Relaxed structures from a DFT study of an O vacancy near the interface of amorphous HfO2 on amorphous In3GaZn2O8

They can include metastable forms and reference structures, such as a clean host or a free molecule. Learned potentials proposed many of the starting structures, and made any amorphous part.

A periodic cell (Ga10Hf40In30O159Zn20), relaxed in r2SCAN:
259
Lattice="11 0 0 0 11 0 0 0 26.6804" pbc="T T T"
O 4.339 5.721 0.335
In 1.73 9.245 0.269
O 5.061 -0.001 0.528
Ga 0.85 4.071 0.749
O 3.474 8.246 0.741
O 10.525 5.389 0.922
In 9.631 1.826 0.952
Zn 5.066 1.873 1.071
O 0.4 7.784 1.137
O 6.988 5.288 1.44
Zn 6.908 7.389 1.439
O 7.434 9.634 1.479
O 8.857 7.326 1.609
In 9.63 9.382 1.802
O 0.573 2.608 1.917
O 0.72 10.204 1.922
In 1.881 0.951 2.011
O 1.938 5.019 2.028
In 4.863 9.492 1.971
In 3.663 6.481 2.121
Zn 7.229 0.409 2.251
In 8.874 5.251 2.332
O 3.564 2.172 2.403
Ga 0.732 6.443 2.406
O 9.242 0.4 2.491
O 6.4 2.254 2.537
Zn 5.921 4.105 2.482
O 9.124 3.189 2.759
O 5.385 7.592 2.781
O 3.145 10.412 2.965
O 2.118 7.321 3.302
Zn 3.023 3.776 3.357
O 4.591 5.005 3.499
O 5.821 10.69 3.54
O 10.517 5.877 3.673
In 1.563 9.234 3.731
Zn 4.309 0.881 3.785
O 10.286 9.086 3.9
Zn 7.75 2.406 3.981
In 10.978 3.423 3.968
O 0.707 1.303 4.237
O 7.882 5.615 4.237
In 9.979 0.136 4.526
In 5.779 6.565 4.687
In 9.253 7.364 4.664
O 1.857 3.859 4.89
O 7.296 8.082 4.896
O 8.037 0.679 4.978
In 6.678 9.941 5.337
O 3.55 1.447 5.416
O 9.768 3.624 5.633
O 7.031 3.078 5.684
O 3.86 6.891 5.739
Ga 8.057 4.639 5.849
O 1.874 9.202 5.794
In 1.57 1.406 6.183
In 2.635 5.239 6.284
O 4.745 9.761 6.289
O 6.299 5.487 6.396
O 10.738 0.113 6.521
O 9.917 7.976 6.529
Ga 3.415 8.476 6.537
Ga 4.276 0.484 6.811
Zn 5.488 3.608 6.917
In 7.622 1.435 6.989
Zn 0.321 9.223 6.957
O 7.43 10.373 7.251
O 8.816 5.35 7.404
O 0.956 5.556 7.415
O 5.562 1.596 7.456
O 3.823 4.235 7.606
In 10.516 3.998 7.663
O 2.734 0.439 7.785
O 0.87 2.355 7.949
Ga 9.089 7.11 7.883
O 9.077 2.332 8.105
Zn 6.432 6.038 8.243
O 3.017 8.198 8.356
In 10.351 0.612 8.564
O 7.487 7.61 8.613
O 6.368 4.091 8.839
O 0.531 9.769 8.861
Zn 1.208 6.513 9.05
In 7.038 9.622 9.136
O 10.297 7.049 9.278
Zn 2.118 2.124 9.424
In 2.637 10.06 9.371
Zn 5.418 1.264 9.454
O 4.904 10.355 9.633
In 4.398 4.442 9.69
O 9.078 10.043 9.735
O 7.287 1.207 9.752
In 8.03 3.343 9.805
O 10.027 4.281 9.811
O 5.335 6.42 9.949
O 4.025 2.433 9.952
O 2.63 5.596 10.126
In 3.579 7.454 10.308
Ga 10.509 8.792 10.259
O 10.475 1.251 10.515
O 2.325 0.531 10.748
O 1.283 7.847 10.673
Ga 9.728 5.941 10.822
O 1.7 3.031 11.223
O 7.97 5.262 11.218
O 6.561 9.037 11.154
In 8.583 0.574 11.264
In 6.886 7.019 11.43
O 9.112 7.684 11.362
In 10.647 3.082 11.648
O 3.484 9.027 11.632
Ga 5.072 10.067 11.615
O 8.537 2.688 11.801
Zn 0.784 0.39 11.858
In 3.608 1.987 12.004
O 10.883 9.664 12.03
O 4.14 4.223 12.077
In 2.099 4.883 12.1
O 10.886 5.274 12.162
O 5.407 0.838 12.258
In 1.443 8.331 12.75
Zn 8.091 4.189 12.953
O 8.083 10.659 13.023
In 9.187 8.805 13.135
O 10.816 1.487 13.155
Ga 5.111 5.387 13.2
O 2.265 6.486 13.451
O 2.624 0.988 13.575
O 6.387 4.149 13.737
O 5.21 9.762 13.659
O 1.217 3.894 13.924
O 10.729 7.573 13.913
Zn 5.775 7.871 13.933
O 7.686 7.65 13.97
Hf 6.363 0.357 14.211
O 9.276 4.637 14.397
Hf 0.087 5.65 14.381
Zn 3.399 10.355 14.367
Zn 9.784 0.716 14.706
Hf 1.185 2.035 14.69
O 2.269 8.768 14.706
O 5.23 1.914 15.049
O 4.33 5.302 14.968
O 8.076 0.401 15.391
Hf 3.121 6.949 15.393
O 0.481 10.933 15.377
Zn 8.305 6.71 15.509
O 10.43 2.417 15.676
Hf 5.818 3.905 15.688
O 4.902 7.949 15.669
O 1.526 5.822 15.952
O 2.47 2.404 16.218
O 5.829 10.744 16.157
O 7.511 2.805 16.33
O 6.978 5.438 16.339
O 10.03 5.988 16.253
O 3.108 10.751 16.304
Hf 9.268 3.895 16.401
Hf 1.369 9.736 16.659
Hf 4.353 1.237 16.823
O 7.652 7.943 17.006
Hf 5.815 8.925 17.188
Hf 7.796 0.938 17.31
O 4.707 3.397 17.307
O 2.511 7.829 17.319
O 10.809 8.303 17.38
O 0.111 4.102 17.612
Hf 0.632 6.43 17.697
O 9.483 10.687 17.652
Hf 1.993 3.322 17.908
O 8.621 4.642 18.205
O 5.949 1.272 18.298
O 9.222 2.065 18.278
Hf 7.079 6.011 18.313
Hf 9.035 8.81 18.318
O 5.308 7.377 18.415
O 4.496 9.885 18.528
O 7.225 10.02 18.507
O 1.292 10.667 18.472
O 3.363 1.904 18.666
O 2.182 5.162 18.753
O 0.886 2.126 19.124
Hf 10.479 0.552 19.235
O 5.981 4.821 19.333
Hf 3.593 8.136 19.345
Hf 5.242 3.003 19.418
Hf 10.032 3.666 19.437
O 10.667 5.861 19.52
O 8.338 7.184 19.47
O 1.468 7.701 19.74
O 10.008 9.476 19.992
Hf 5.907 10.691 20.028
Hf 2.505 0.661 20.065
O 6.821 2.433 20.498
O 4.518 1.024 20.715
O 9.823 1.928 20.723
O 8.705 4.499 20.74
Hf 1.518 5.765 20.656
O 3.617 6.585 20.663
O 2.721 9.689 20.721
O 5.102 9.038 20.921
O 0.645 0.171 21.005
O 0.48 3.979 21.046
O 4.293 3.683 21.13
Hf 9.282 6.349 21.135
Hf 0.702 9.064 21.187
O 7.344 10.662 21.381
O 2.304 1.913 21.702
O 0.09 6.972 21.893
Hf 7.481 3.467 21.993
Hf 0.325 2.131 22.077
O 8.02 7.614 22.092
Hf 4.398 5.483 22.203
O 6.411 5.193 22.388
O 2.26 5.626 22.546
Hf 4.149 2.135 22.637
Hf 3.911 9.121 22.579
Hf 8.203 9.528 22.668
O 1.962 8.553 22.819
O 10.217 9.399 22.799
O 4.196 0.018 23.116
O 8.857 5.37 23.096
O 6.186 2.345 23.259
O 8.884 2.606 23.288
O 4.804 7.356 23.282
O 4.036 4.043 23.616
O 0.611 0.659 23.732
O 0.436 3.234 23.815
Hf 7.257 6.582 23.805
Hf 1.351 6.861 23.829
O 7.272 8.642 24.273
O 8.611 10.915 24.27
Hf 9.729 4.191 24.538
O 3.214 1.827 24.555
Hf 7.516 1.704 24.693
Hf 10.509 10.24 24.693
O 6.132 0.178 24.936
O 10.93 5.9 24.91
O 3.741 9.187 24.868
O 5.757 5.779 25.007
O 2.803 6.294 25.059
O 0.587 8.494 25.248
Hf 4.125 0.108 25.261
Hf 1.179 1.883 25.274
O 8.06 3.5 25.514
O 8.396 6.27 25.512
Hf 3.874 4.297 25.587
Hf 4.484 7.369 25.596
Hf 7.285 9.876 26.081
O 10.842 0.558 26.208
O 10.612 3.12 26.202
O 9.294 9.137 26.227
O 5.314 3.123 26.33
O 2.182 3.502 26.287
Zn 6.77 4.684 26.311
Hf 10.034 7.103 26.356
O 2.386 0.305 26.515
O 6.039 8.279 26.572
O 7.922 0.953 26.665

A periodic cell (Ga10Hf40In30O159Zn20, charge +1, net moment 1 μB), relaxed in r2SCAN:
259
Lattice="11 0 0 0 11 0 0 0 26.6804" pbc="T T T"
O 4.338 5.746 0.333
In 1.719 9.266 0.266
O 5.04 0.032 0.538
Ga 0.849 4.086 0.741
O 3.466 8.273 0.741
In 9.64 1.841 0.939
O 10.518 5.4 0.91
Zn 5.015 1.903 1.075
O 0.399 7.796 1.134
O 6.989 5.323 1.424
Zn 6.907 7.418 1.438
O 7.422 9.641 1.476
O 8.859 7.346 1.635
In 9.632 9.392 1.792
O 0.574 2.631 1.918
O 0.721 10.208 1.937
In 1.867 0.963 2.025
O 1.936 5.045 2.01
In 4.848 9.521 1.966
In 3.652 6.517 2.106
Zn 7.213 0.452 2.162
In 8.871 5.256 2.316
O 3.549 2.182 2.444
Zn 5.896 4.144 2.437
Ga 0.727 6.46 2.404
O 9.242 0.407 2.454
O 6.393 2.297 2.488
O 9.132 3.203 2.766
O 5.372 7.626 2.781
O 3.135 10.426 2.996
Zn 3.007 3.821 3.332
O 2.112 7.325 3.318
O 4.581 5.037 3.482
O 5.805 10.741 3.517
O 10.514 5.883 3.665
Zn 4.276 0.897 3.822
In 1.568 9.236 3.754
Zn 7.713 2.43 3.927
O 10.287 9.102 3.915
In 10.983 3.452 3.972
O 0.718 1.324 4.233
O 7.88 5.627 4.224
In 9.975 0.169 4.474
In 9.222 7.376 4.618
In 5.75 6.584 4.667
O 8.034 0.724 4.901
O 1.861 3.893 4.879
O 7.27 8.087 4.91
In 6.67 9.97 5.263
O 3.557 1.372 5.508
O 9.783 3.703 5.65
O 7.015 3.081 5.664
Ga 8.054 4.644 5.828
O 3.857 6.902 5.794
O 1.892 9.219 5.838
In 1.578 1.31 6.186
In 2.64 5.239 6.285
O 6.28 5.462 6.335
O 4.814 9.708 6.4
O 10.724 0.119 6.484
O 9.885 7.927 6.513
Ga 3.418 8.474 6.624
Ga 4.268 0.411 6.916
In 7.658 1.46 6.911
Zn 5.479 3.525 6.917
Zn 0.252 9.222 6.886
O 7.636 10.371 7.097
O 5.615 1.482 7.503
O 8.737 5.332 7.459
O 1.016 5.585 7.498
O 3.811 4.168 7.585
In 10.562 4.031 7.656
O 2.737 0.309 7.91
O 0.886 2.328 7.911
Ga 9.13 7.07 7.897
O 9.102 2.347 8.052
Zn 6.471 5.958 8.134
In 10.374 0.681 8.533
O 3.034 8.165 8.463
O 7.527 7.619 8.739
O 6.373 4.002 8.792
O 0.352 9.759 8.804
In 7.143 9.761 8.948
Zn 1.381 6.679 9.058
O 10.325 7.001 9.283
Zn 2.167 2.051 9.351
In 2.357 9.897 9.521
Zn 5.492 1.212 9.555
In 4.379 4.407 9.644
O 7.373 1.183 9.714
In 8.06 3.322 9.764
O 10.082 4.222 9.786
O 5.429 6.307 9.784
O 5.304 10.169 9.832
O 4.056 2.372 9.907
O 8.983 9.981 9.873
O 2.767 5.776 10.218
Ga 10.432 8.783 10.294
O 10.463 1.21 10.515
In 3.922 7.527 10.464
O 1.19 8.008 10.648
O 2.248 0.551 10.72
Ga 9.827 5.875 10.778
In 7.141 7.058 10.89
O 1.717 3.083 11.139
O 8.039 5.231 11.149
In 8.594 0.59 11.322
O 9.136 7.662 11.372
O 3.308 9.209 11.534
In 10.679 3.056 11.623
O 8.549 2.699 11.787
O 5.738 8.217 11.814
Ga 5.033 10.034 11.751
Zn 0.773 0.385 11.927
In 3.556 1.966 11.954
O 4.123 4.124 12.04
In 2.114 4.914 12.076
O 10.8 9.701 12.111
O 5.382 0.862 12.212
O 10.922 5.27 12.152
In 1.411 8.349 12.749
Zn 8.097 4.22 12.925
O 7.814 10.486 12.865
O 10.786 1.517 13.174
Ga 5.041 5.204 13.231
In 9.147 8.78 13.181
O 2.386 6.549 13.384
O 2.553 1.006 13.531
O 6.409 4.096 13.747
O 5.081 9.899 13.747
O 1.25 3.924 13.903
O 10.728 7.539 13.888
Zn 5.838 8.03 13.862
O 7.683 7.615 14.013
Hf 6.328 0.424 14.207
O 9.274 4.617 14.39
Hf 0.063 5.632 14.387
Zn 3.286 10.419 14.406
Hf 1.2 2.083 14.701
O 2.234 8.777 14.713
Zn 9.844 0.733 14.792
O 4.324 5.276 14.983
O 5.173 1.931 15.057
O 8.097 0.392 15.292
Hf 3.132 6.978 15.373
O 0.53 10.96 15.391
Zn 8.29 6.696 15.541
O 4.931 7.952 15.603
O 10.457 2.443 15.692
Hf 5.825 3.89 15.726
O 1.517 5.854 15.915
O 2.481 2.424 16.224
O 5.891 10.791 16.183
O 7.509 2.767 16.302
O 10.019 5.972 16.255
O 3.117 10.752 16.34
Hf 9.25 3.891 16.418
O 6.987 5.411 16.36
Hf 1.367 9.726 16.69
Hf 4.361 1.232 16.861
O 7.643 7.933 17.015
Hf 5.809 8.919 17.166
Hf 7.787 0.895 17.269
O 4.732 3.392 17.335
O 2.525 7.845 17.302
O 10.809 8.296 17.374
O 0.108 4.11 17.614
O 9.483 10.677 17.617
Hf 0.635 6.421 17.691
Hf 1.984 3.321 17.923
O 8.608 4.63 18.213
O 5.969 1.273 18.319
O 9.206 2.053 18.259
Hf 7.068 6.014 18.333
Hf 9.032 8.804 18.317
O 5.303 7.376 18.389
O 4.508 9.887 18.511
O 7.228 10.01 18.494
O 1.282 10.662 18.485
O 3.361 1.904 18.674
O 2.18 5.169 18.737
O 0.876 2.12 19.12
Hf 10.463 0.552 19.23
Hf 5.252 3.005 19.444
Hf 10.022 3.66 19.44
O 5.975 4.833 19.362
Hf 3.599 8.142 19.352
O 10.664 5.867 19.514
O 8.334 7.183 19.474
O 1.474 7.707 19.729
O 10 9.486 19.981
Hf 5.906 10.691 20.019
Hf 2.498 0.668 20.077
O 6.825 2.448 20.521
O 4.52 1.026 20.715
O 9.817 1.93 20.715
O 8.707 4.502 20.744
Hf 1.516 5.771 20.652
O 3.617 6.58 20.651
O 2.718 9.698 20.718
O 5.088 9.033 20.905
O 0.634 0.176 21.004
O 0.482 3.98 21.034
O 4.282 3.685 21.136
Hf 9.284 6.351 21.138
Hf 0.7 9.071 21.181
O 7.342 10.656 21.368
O 2.3 1.914 21.708
O 0.092 6.979 21.885
Hf 7.484 3.485 22.012
Hf 0.319 2.134 22.078
O 8.024 7.619 22.093
Hf 4.395 5.49 22.204
O 6.406 5.205 22.392
O 2.257 5.636 22.541
Hf 4.15 2.141 22.643
Hf 3.906 9.133 22.578
Hf 8.201 9.533 22.664
O 1.957 8.566 22.814
O 10.215 9.407 22.792
O 4.205 0.026 23.116
O 8.852 5.369 23.097
O 6.186 2.356 23.272
O 8.89 2.607 23.293
O 4.791 7.369 23.278
O 4.032 4.05 23.617
O 0.609 0.666 23.73
O 0.439 3.242 23.811
Hf 7.257 6.59 23.806
Hf 1.351 6.872 23.824
O 7.266 8.649 24.268
O 8.607 10.919 24.271
Hf 9.734 4.193 24.537
O 3.212 1.829 24.553
Hf 7.515 1.709 24.698
Hf 10.508 10.247 24.686
O 6.13 0.184 24.946
O 10.927 5.91 24.901
O 3.727 9.2 24.867
O 5.752 5.795 25.002
O 2.799 6.304 25.058
O 0.584 8.501 25.245
Hf 4.123 0.117 25.265
Hf 1.184 1.888 25.272
O 8.063 3.506 25.517
O 8.394 6.287 25.513
Hf 3.867 4.322 25.585
Hf 4.481 7.386 25.588
Hf 7.29 9.873 26.071
O 10.842 0.562 26.205
O 10.617 3.128 26.198
O 9.294 9.142 26.226
O 5.301 3.153 26.342
O 2.183 3.509 26.286
Zn 6.771 4.698 26.3
Hf 10.038 7.11 26.349
O 2.381 0.322 26.523
O 6.031 8.296 26.566
O 7.917 0.96 26.674

A periodic cell (Ga10Hf40In30O159Zn20, charge +2), relaxed in HSE06:
259
Lattice="11 0 0 0 11 0 0 0 26.6804" pbc="T T T"
O 4.339 5.777 0.329
In 1.72 9.243 0.281
O 5.063 0.023 0.541
O 3.477 8.283 0.729
Ga 0.823 4.074 0.761
O 10.505 5.394 0.919
In 9.643 1.816 0.959
Zn 5.068 1.89 1.092
O 0.412 7.779 1.13
O 7.017 5.309 1.432
Zn 6.906 7.4 1.434
O 7.442 9.661 1.48
O 8.861 7.355 1.592
In 9.623 9.4 1.801
In 1.896 0.932 1.933
O 0.596 2.585 1.92
O 0.706 10.202 1.925
O 1.935 5.059 1.977
In 4.846 9.511 1.965
In 3.657 6.52 2.107
Zn 7.21 0.409 2.274
In 8.888 5.265 2.333
O 3.554 2.147 2.41
Zn 5.93 4.129 2.449
Ga 0.73 6.454 2.412
O 9.235 0.41 2.495
O 6.421 2.275 2.521
O 9.162 3.207 2.766
O 5.373 7.621 2.775
O 3.111 10.402 2.947
Zn 3.005 3.805 3.246
O 2.119 7.338 3.291
O 4.589 5.026 3.456
O 5.771 10.695 3.556
O 10.492 5.939 3.663
In 1.551 9.233 3.733
Zn 4.229 0.863 3.808
Zn 7.771 2.402 3.942
O 10.272 9.089 3.905
In 10.974 3.361 3.987
O 7.885 5.619 4.228
O 0.629 1.29 4.329
In 9.939 0.101 4.532
In 9.224 7.377 4.643
In 5.752 6.564 4.655
O 1.837 3.917 4.756
O 8.006 0.65 4.945
O 7.265 8.066 4.908
In 6.618 9.911 5.315
O 3.46 1.336 5.465
O 7.048 3.062 5.648
O 9.763 3.645 5.645
O 3.832 6.862 5.735
Ga 8.067 4.63 5.817
O 1.851 9.185 5.808
In 1.509 1.205 6.241
In 2.587 5.212 6.17
O 6.285 5.458 6.331
O 4.727 9.682 6.353
O 9.87 7.923 6.536
O 10.658 0.015 6.565
Ga 3.37 8.414 6.577
Ga 4.24 0.404 6.84
Zn 5.461 3.544 6.751
In 7.612 1.407 6.915
Zn 0.287 9.16 6.967
O 7.424 10.344 7.203
O 5.555 1.542 7.393
O 3.814 4.175 7.433
O 8.744 5.297 7.45
O 0.943 5.474 7.359
In 10.508 3.932 7.651
O 2.722 0.321 7.852
O 0.799 2.242 7.938
Ga 9.12 7.034 7.897
O 9.028 2.261 8.101
Zn 6.482 5.925 8.155
O 2.934 8.048 8.4
In 10.28 0.529 8.592
O 7.495 7.532 8.721
O 6.347 4.027 8.8
Zn 1.36 6.598 8.863
O 0.527 9.691 8.907
In 7.009 9.709 9.091
O 10.377 6.976 9.246
Zn 5.382 1.279 9.388
Zn 2.057 2.009 9.395
In 2.671 9.914 9.428
In 4.342 4.372 9.463
O 4.953 10.347 9.605
O 9.039 9.97 9.744
O 7.245 1.121 9.752
In 7.997 3.27 9.769
O 9.993 4.185 9.793
O 3.958 2.407 9.891
O 2.617 5.456 9.994
O 5.3 6.3 10.041
Ga 10.532 8.735 10.255
O 10.337 1.163 10.551
In 3.551 7.237 10.62
O 2.283 0.451 10.732
Ga 9.816 5.853 10.757
In 7.124 7.073 10.849
O 1.312 7.69 10.76
O 1.528 2.897 11.163
O 8.008 5.267 11.16
O 6.558 8.984 11.166
In 8.476 0.513 11.295
O 9.212 7.632 11.304
O 3.475 9.091 11.52
In 10.508 2.993 11.637
Ga 5.095 10.055 11.576
Zn 0.728 0.374 11.845
O 8.394 2.685 11.824
In 3.544 1.829 11.925
In 1.994 4.755 11.902
O 10.927 9.601 12.034
O 5.426 0.818 12.225
O 3.919 3.87 12.196
O 10.879 5.188 12.15
In 1.513 8.289 12.723
O 3.235 6.43 12.767
Zn 7.86 4.269 12.913
In 9.244 8.727 13.079
O 8.083 10.559 13.052
O 10.817 1.496 13.179
Ga 4.456 5.085 13.406
O 2.601 0.949 13.575
O 5.194 9.831 13.66
O 6.183 4.581 13.772
O 10.842 7.445 13.778
O 1.285 3.982 13.919
O 7.761 7.565 13.934
Hf 6.364 0.441 14.211
Zn 6.093 8.263 14.205
Hf 10.95 5.539 14.349
O 9.144 4.564 14.379
Zn 3.368 10.348 14.384
O 2.379 8.63 14.581
Hf 1.223 2.082 14.652
Zn 9.835 0.729 14.77
O 5.251 1.985 15.048
O 4.155 5.305 15.222
O 8.076 0.536 15.365
O 0.518 10.926 15.406
Zn 8.233 6.698 15.578
Hf 3.195 7.091 15.635
O 10.503 2.475 15.657
O 5.008 8.006 15.73
Hf 5.806 3.973 15.769
O 1.454 6.033 15.772
O 5.856 10.786 16.145
O 2.481 2.388 16.217
O 9.972 5.949 16.204
O 3.126 10.712 16.311
O 7.471 2.865 16.351
Hf 9.255 3.865 16.429
O 6.892 5.518 16.428
Hf 4.347 1.256 16.835
Hf 1.351 9.799 16.776
O 7.684 8.02 17.02
Hf 7.791 0.975 17.314
O 4.674 3.419 17.329
Hf 5.852 9.011 17.299
O 2.565 7.923 17.368
O 10.823 8.299 17.393
O 0.141 4.163 17.569
Hf 0.569 6.368 17.625
O 9.485 10.738 17.66
Hf 2.025 3.343 17.903
O 9.24 2.145 18.21
O 8.651 4.714 18.185
O 5.949 1.312 18.294
Hf 7.085 6.059 18.392
Hf 9.069 8.854 18.352
O 5.347 7.449 18.475
O 7.243 10.086 18.544
O 1.282 10.743 18.506
O 4.523 9.963 18.571
O 3.365 1.916 18.668
O 2.161 5.23 18.666
O 0.888 2.198 19.116
Hf 10.472 0.626 19.256
O 5.993 4.83 19.343
Hf 10.053 3.739 19.439
Hf 5.245 3.023 19.46
O 10.687 5.926 19.499
O 8.366 7.248 19.498
Hf 3.647 8.217 19.475
O 1.542 7.793 19.819
O 10.038 9.557 19.993
Hf 2.5 0.745 20.128
Hf 5.912 10.772 20.082
O 6.827 2.435 20.506
Hf 1.544 5.842 20.639
O 3.652 6.572 20.643
O 4.511 1.092 20.739
O 9.817 2.01 20.692
O 8.686 4.552 20.701
O 2.723 9.793 20.78
O 5.077 9.091 20.944
O 0.628 0.256 21.014
O 0.471 4.052 21.033
O 4.309 3.72 21.155
Hf 9.307 6.377 21.165
Hf 0.714 9.132 21.227
O 7.341 10.675 21.416
O 2.293 1.988 21.739
O 0.115 7.016 21.883
Hf 7.5 3.501 21.995
Hf 0.302 2.202 22.1
O 8.044 7.63 22.109
Hf 4.405 5.524 22.243
O 6.422 5.22 22.401
O 2.269 5.678 22.527
Hf 3.907 9.183 22.647
Hf 4.156 2.193 22.68
Hf 8.214 9.541 22.694
O 1.971 8.6 22.843
O 10.228 9.423 22.809
O 4.205 0.084 23.141
O 8.874 5.375 23.067
O 6.205 2.382 23.255
O 8.911 2.638 23.272
O 4.799 7.397 23.276
O 4.04 4.081 23.641
O 0.588 0.711 23.727
O 0.434 3.288 23.831
Hf 7.278 6.593 23.814
Hf 1.359 6.891 23.836
O 7.291 8.651 24.286
O 8.628 10.926 24.268
O 3.216 1.865 24.587
Hf 9.717 4.243 24.569
Hf 7.543 1.714 24.678
Hf 10.524 10.268 24.707
O 6.147 0.211 24.948
O 10.947 5.933 24.915
O 3.776 9.231 24.86
O 5.77 5.828 25.008
O 2.82 6.327 25.047
Hf 4.139 0.15 25.285
Hf 1.171 1.924 25.267
O 0.601 8.524 25.253
O 8.034 3.519 25.479
O 8.441 6.235 25.482
Hf 3.841 4.346 25.612
Hf 4.503 7.405 25.6
Hf 7.302 9.904 26.09
O 10.865 0.58 26.211
O 10.588 3.128 26.212
O 9.309 9.158 26.228
O 2.156 3.53 26.291
Zn 6.752 4.688 26.309
O 5.268 3.195 26.395
Hf 10.039 7.123 26.371
O 2.388 0.298 26.517
O 7.953 0.974 26.642
O 6.047 8.315 26.576
